Relaxed crystal structures

AlPO4 (P21), relaxed in LDA:
{"group": "P2_1", "cell": {"a": 4.936, "b": 8.202, "c": 5.065, "beta": 118.81}, "sites": [["Al", "2a", 0.0666, 0, 0.3319], ["P", "2a", 0.2612, 0.6257, 0.3228], ["O", "2a", 0.0811, 0.5121, 0.4209], ["O", "2a", 0.1501, 0.7996, 0.3071], ["O", "2a", 0.211, 0.5718, 0.0146], ["O", "2a", 0.3947, 0.1187, 0.4531]]}
